Relaxed structures: amorphous Si0.7Ta0.3O1.84N0.2 on GaN

The learned potential PET-MAD made the insulator by melting and quenching. DFT then relaxed each cell, the stacks only partly.

A periodic stack with two interfaces, and hydrogen caps where the channel is cut (Ga120H18N129O75Si26Ta11), relaxed in r2SCAN:
379
Lattice="9.5674 5.5237 0 -9.5674 5.5237 0 0 0 45.5026" pbc="T T T"
Ga 3.205 5.543 0.038
Ga 1.562 2.8 0.07
Ga -0.015 5.536 0.085
Ga -1.622 8.266 0.121
Ga 1.617 8.271 0.156
N -0.004 1.779 0.606
N -3.175 1.893 0.637
N 3.204 1.936 0.623
N -7.94 4.603 0.621
N -1.596 4.588 0.598
N 4.813 4.627 0.567
N -4.847 4.685 0.572
N 3.25 7.405 0.631
N 1.591 4.637 0.681
N -3.191 7.337 0.725
N 0.022 7.352 0.724
N -1.611 10.114 0.71
Ga -4.796 4.621 2.54
Ga -0.012 1.831 2.567
Ga -3.184 1.853 2.571
Ga 3.199 1.853 2.572
Ga -7.965 4.616 2.588
Ga -1.603 4.596 2.566
Ga 1.594 4.607 2.618
Ga 4.796 4.6 2.558
Ga 7.969 4.606 2.617
Ga -3.194 7.356 2.619
Ga -0.003 7.36 2.645
Ga 3.209 7.374 2.596
N 0 0 3.237
N -4.784 2.762 3.237
N -1.595 2.762 3.237
N 1.595 2.762 3.237
N 4.784 2.762 3.237
N -6.378 5.524 3.237
N -3.189 5.524 3.237
N 0 5.524 3.237
N 3.189 5.524 3.237
N 6.378 5.524 3.237
N -1.595 8.286 3.237
N 1.595 8.286 3.237
Ga 0 0 5.194
Ga -4.784 2.762 5.194
Ga -1.595 2.762 5.194
Ga 1.595 2.762 5.194
Ga 4.784 2.762 5.194
Ga -6.378 5.524 5.194
Ga -3.189 5.524 5.194
Ga 0 5.524 5.194
Ga 3.189 5.524 5.194
Ga 6.378 5.524 5.194
Ga -1.595 8.286 5.194
Ga 1.595 8.286 5.194
N -3.189 1.841 5.835
N 0 1.841 5.835
N 3.189 1.841 5.835
N -7.973 4.603 5.835
N -4.784 4.603 5.835
N -1.595 4.603 5.835
N 1.595 4.603 5.835
N 4.784 4.603 5.835
N 7.973 4.603 5.835
N -3.189 7.365 5.835
N 0 7.365 5.835
N 3.189 7.365 5.835
Ga -3.189 1.841 7.791
Ga 0 1.841 7.791
Ga 3.189 1.841 7.791
Ga -7.973 4.603 7.791
Ga -4.784 4.603 7.791
Ga -1.595 4.603 7.791
Ga 1.595 4.603 7.791
Ga 4.784 4.603 7.791
Ga 7.973 4.603 7.791
Ga -3.189 7.365 7.791
Ga 0 7.365 7.791
Ga 3.189 7.365 7.791
N 0 0 8.432
N -4.784 2.762 8.432
N -1.595 2.762 8.432
N 1.595 2.762 8.432
N 4.784 2.762 8.432
N -6.378 5.524 8.432
N -3.189 5.524 8.432
N 0 5.524 8.432
N 3.189 5.524 8.432
N 6.378 5.524 8.432
N -1.595 8.286 8.432
N 1.595 8.286 8.432
Ga 0 0 10.389
Ga -4.784 2.762 10.389
Ga -1.595 2.762 10.389
Ga 1.595 2.762 10.389
Ga 4.784 2.762 10.389
Ga -6.378 5.524 10.389
Ga -3.189 5.524 10.389
Ga 0 5.524 10.389
Ga 3.189 5.524 10.389
Ga 6.378 5.524 10.389
Ga -1.595 8.286 10.389
Ga 1.595 8.286 10.389
N -3.189 1.841 11.029
N 0 1.841 11.029
N 3.189 1.841 11.029
N -7.973 4.603 11.029
N -4.784 4.603 11.029
N -1.595 4.603 11.029
N 1.595 4.603 11.029
N 4.784 4.603 11.029
N 7.973 4.603 11.029
N -3.189 7.365 11.029
N 0 7.365 11.029
N 3.189 7.365 11.029
H -3.189 1.841 12.049
H 0 1.841 12.049
H 3.189 1.841 12.049
H -7.973 4.603 12.049
H -1.595 4.603 12.049
H 4.784 4.603 12.049
H -3.189 7.365 12.049
H 0 7.365 12.049
H 3.189 7.365 12.049
H -3.189 1.841 16.009
H 0 1.841 16.009
H 3.189 1.841 16.009
H -7.973 4.603 16.009
H -1.595 4.603 16.009
H 4.784 4.603 16.009
H -3.189 7.365 16.009
H 0 7.365 16.009
H 3.189 7.365 16.009
N -3.189 1.841 17.029
N 0 1.841 17.029
N 3.189 1.841 17.029
N -7.973 4.603 17.029
N -4.784 4.603 17.029
N -1.595 4.603 17.029
N 1.595 4.603 17.029
N 4.784 4.603 17.029
N 7.973 4.603 17.029
N -3.189 7.365 17.029
N 0 7.365 17.029
N 3.189 7.365 17.029
Ga 0 0 17.669
Ga -4.784 2.762 17.669
Ga -1.595 2.762 17.669
Ga 1.595 2.762 17.669
Ga 4.784 2.762 17.669
Ga -6.378 5.524 17.669
Ga -3.189 5.524 17.669
Ga 0 5.524 17.669
Ga 3.189 5.524 17.669
Ga 6.378 5.524 17.669
Ga -1.595 8.286 17.669
Ga 1.595 8.286 17.669
N 0 0 19.626
N -4.784 2.762 19.626
N -1.595 2.762 19.626
N 1.595 2.762 19.626
N 4.784 2.762 19.626
N -6.378 5.524 19.626
N -3.189 5.524 19.626
N 0 5.524 19.626
N 3.189 5.524 19.626
N 6.378 5.524 19.626
N -1.595 8.286 19.626
N 1.595 8.286 19.626
Ga -3.189 1.841 20.266
Ga 0 1.841 20.266
Ga 3.189 1.841 20.266
Ga -7.973 4.603 20.266
Ga -4.784 4.603 20.266
Ga -1.595 4.603 20.266
Ga 1.595 4.603 20.266
Ga 4.784 4.603 20.266
Ga 7.973 4.603 20.266
Ga -3.189 7.365 20.266
Ga 0 7.365 20.266
Ga 3.189 7.365 20.266
N -3.189 1.841 22.223
N 0 1.841 22.223
N 3.189 1.841 22.223
N -7.973 4.603 22.223
N -4.784 4.603 22.223
N -1.595 4.603 22.223
N 1.595 4.603 22.223
N 4.784 4.603 22.223
N 7.973 4.603 22.223
N -3.189 7.365 22.223
N 0 7.365 22.223
N 3.189 7.365 22.223
Ga 0 0 22.863
Ga -4.784 2.762 22.863
Ga -1.595 2.762 22.863
Ga 1.595 2.762 22.863
Ga 4.784 2.762 22.863
Ga -6.378 5.524 22.863
Ga -3.189 5.524 22.863
Ga 0 5.524 22.863
Ga 3.189 5.524 22.863
Ga 6.378 5.524 22.863
Ga -1.595 8.286 22.863
Ga 1.595 8.286 22.863
N 0 0 24.82
N -4.784 2.762 24.82
N -1.595 2.762 24.82
N 1.595 2.762 24.82
N 4.784 2.762 24.82
N -6.378 5.524 24.82
N -3.189 5.524 24.82
N 0 5.524 24.82
N 3.189 5.524 24.82
N 6.378 5.524 24.82
N -1.595 8.286 24.82
N 1.595 8.286 24.82
Ga 0.004 1.822 25.417
Ga 1.587 4.612 25.427
Ga 4.781 4.61 25.423
Ga -0.004 7.352 25.448
Ga 3.19 7.352 25.433
Ga -7.979 4.619 25.479
Ga -4.791 4.621 25.489
Ga -1.592 4.621 25.493
Ga -6.397 7.351 25.492
Ga -3.168 7.363 25.461
Ga 6.385 7.357 25.478
Ga -1.604 10.114 25.525
N -0.01 1.753 27.332
N 1.572 4.602 27.332
N 4.76 4.601 27.335
N -4.815 4.625 27.449
N -3.146 7.35 27.388
N 0.011 7.294 27.351
N 3.225 7.308 27.363
N 1.546 10.149 27.417
N -3.139 1.832 27.535
N 3.12 1.817 27.496
N -1.599 4.613 27.512
N -1.668 10.078 27.534
Ga -1.473 2.765 27.948
Ga -4.773 8.251 27.888
Ga 1.586 8.264 27.906
Ga -4.786 2.762 27.967
Ga 1.488 2.783 28.004
Ga 3.15 5.46 27.979
Ga 6.281 5.485 28.132
Ga 9.506 5.49 28.141
Ga -3.224 5.556 28.129
Ga -1.533 8.199 28.149
Ga -6.444 5.501 28.22
Ga 0.049 5.49 28.157
O 0.39 3.346 29.456
O 4.971 2.901 29.664
N 1.745 8.216 29.738
O 3.004 4.701 29.783
O 4.535 8.329 29.816
O -0.422 0.393 29.884
O 5.391 5.557 29.939
O -3.194 5.81 29.908
O -0.922 7.958 29.863
O 0.492 5.793 30.029
N -6.572 5.174 30.134
Si 4.484 4.224 30.39
Si 3.058 8.988 30.42
Si 0.461 7.43 30.513
Ta 1.327 4.064 31.011
O 2.305 2.351 31.073
Si -3.422 6.513 31.329
Si 8.574 5.864 31.379
Si -6.528 6.398 31.374
O 7.13 6.642 31.409
Ta 5.338 7.229 31.483
O -2.881 8.015 31.564
O -4.976 6.546 31.786
O 3.318 8.157 31.805
O -1.072 9.867 31.93
O 4.385 3.914 31.952
O 0.765 7.521 32.11
O -3.716 3.322 32.219
O -0.017 3.906 32.3
O 2.102 5.353 32.283
O -2.584 5.616 32.419
O -0.12 1.122 32.494
O -7.259 5.865 32.725
Si -2.119 8.884 32.666
N 4.54 6.285 32.914
Ta 2.361 7.042 33.186
Si -3.098 4.363 33.274
Si 4.862 4.64 33.336
O 6.455 4.356 33.474
O -1.484 7.79 33.673
Si -0.334 3.974 33.92
Ta 1.006 1.021 34.018
O -1.908 3.6 34.062
O 3.005 8.827 34.075
O -4.258 4.863 34.27
O 0.665 2.806 34.514
O 4.181 3.864 34.592
O -0.135 5.387 34.637
O 1.024 7.639 34.786
O 9.411 5.481 35.017
O 2.969 6.273 34.967
Ta -5.913 4.59 35.145
O -7.079 6.038 35.238
Ta -0.836 7.159 35.297
O -1.427 8.885 35.952
Si 4.456 3.68 36.195
O -2.243 6.247 36.262
Si -0.757 10.288 36.349
Ta 2.243 7.21 36.389
O -4.303 7.812 36.476
O 5.22 5.051 36.655
O -4.674 5.178 36.766
N 3.241 8.869 36.763
O 3.075 3.53 37.02
O 7.703 5.676 37.045
Si -3.621 6.468 37.066
O 0.332 7.381 37.11
O 0.436 9.945 37.409
O 2.539 5.944 37.73
Si 6.316 5.346 37.828
Si -5.396 4.159 37.94
Si 2.417 4.372 38.244
Si 0.178 8.588 38.289
O 0.9 3.925 38.482
O -4.344 3.266 38.679
O 6.146 4.031 38.744
O -3.466 6.248 38.658
O 6.225 6.578 38.841
O -5.918 5.22 39.026
O -1.794 3.356 39.115
O -1.175 8.708 39.116
O 1.376 8.289 39.354
Si -3.139 2.529 39.472
O 3.186 4.229 39.647
Si -4.658 5.988 39.794
N -0.27 6.225 39.817
Ta -0.344 4.409 39.901
O -5.186 7.47 39.977
Ta -2.582 9.204 40.442
Si 0.667 7.383 40.551
Si 3.915 3.282 40.743
O -4.185 5.098 41.041
O -3.27 2.5 41.076
O 5.246 4.099 41.178
O 7.801 5.227 41.151
O 0.792 3.926 41.39
O 1.777 6.694 41.538
O -2.724 7.594 41.464
O -0.062 8.503 41.544
O -1.436 4.497 41.704
O 3.019 2.67 41.919
O 0.585 1.333 41.969
Ta -3.269 4.022 42.426
Ta -1.192 0.719 42.664
Si -0.166 3.91 42.744
Si 1.93 1.83 42.753
Si 1.626 6.395 43.097
Si -2.937 7.332 43.093
Si -0.182 8.789 43.138
N -1.387 2.814 43.444
N -3.102 5.671 43.542
O 0.289 5.426 43.566
N -0.137 10.423 43.621
O 1.25 3.034 43.722
O -4.379 3.148 43.656
O -6.975 6.216 43.684
O 1.219 7.935 43.747
O -4.234 8.125 43.686
O 2.936 5.824 43.752
O 6.893 5.91 43.752
N -1.518 8.015 43.773
Ga -1.581 2.74 45.372
Ga -4.732 2.835 45.442
Ga -3.207 5.547 45.429
Ga -6.438 5.655 45.381
Ga -4.708 8.285 45.441
Ga 6.426 5.569 45.493
Ga -0.01 10.947 45.487
